Crystal record: NaBaLaI6 (P3)

NaBaLaI6 was built from NaSrLaBr6 (P3; itself a constructed crystal) by replacing Sr by Ba, then replacing Br by I.

How was it computed?
We optimised the atoms and lattice with plane-wave HSE06 in our DFT code, keeping the symmetry. We then ran r2SCAN+D3(BJ) (GPAW) on the result. For comparison we relaxed it with r2SCAN (our DFT code) and the machine-learned potential MACE-MPA-0.

Computing times, on virtual CPUs of a shared AMD EPYC server
Method | k-points | One run
HSE06 (our DFT code) | 4×4×6 | 2.4 min on 6 CPUs
r2SCAN (our DFT code) | 4×4×6 | 91 s on 1 CPU
r2SCAN+D3(BJ) (GPAW) | 4×4×6 | not given
mTASK (VASP) | 4×4×6 | not given
DD-RSH-CAM (VASP) | 2×2×3 | not given
HSE06+BSE (VASP) | 3×3×5 | not given
MACE-MPA-0 | n/a | under 1 s on 1 CPU
One run is the wall time to compute the 9-atom cell from scratch, at fixed geometry with those k-points, plus any analysis of its bands, orbitals and charges, which differs between methods. One run of DD-RSH-CAM (VASP) leaves out the run for its permittivity. The time of a method with +BSE in its name includes its semilocal bands and screening, but not the run whose gap it borrows.

Spin-orbit coupling is left out of the properties listed below, though the crystal holds I. The formation energy's elemental references include the I2 molecule.

Where are the atoms?
The crystal is trigonal, P3 (No. 143), with a = 8.888 Å, c = 5.096 Å. Its sites are Na 1a (0, 0, 0.005); I 3d (0.3015, 0.3684, 0.742), 3d (0.3976, 0.0963, 0.242); Ba 1b (1/3, 2/3, 0.241); La 1c (2/3, 1/3, 0.745). Na has 6 I at 3.30 to 3.41 Å.

What does the calculation predict?
Property | Method and value
Band gap (eV) | HSE06 gives 3.85, r2SCAN gives 2.60, r2SCAN+D3(BJ) gives 2.71
Formation energy (eV/atom) | HSE06 gives −1.823, r2SCAN gives −1.947, MACE-MPA-0 gives −1.705
Volume per atom (Å³) | HSE06 gives 38.73, r2SCAN gives 38.98, MACE-MPA-0 gives 39.03
Bulk modulus (GPa) | MACE-MPA-0 gives 21
Shear modulus (GPa) | MACE-MPA-0 gives 10
Debye temperature from elasticity (K) | MACE-MPA-0 gives 137

What is known of its stability?
At 0 K, HSE06 finds no imaginary vibration at the zone centre.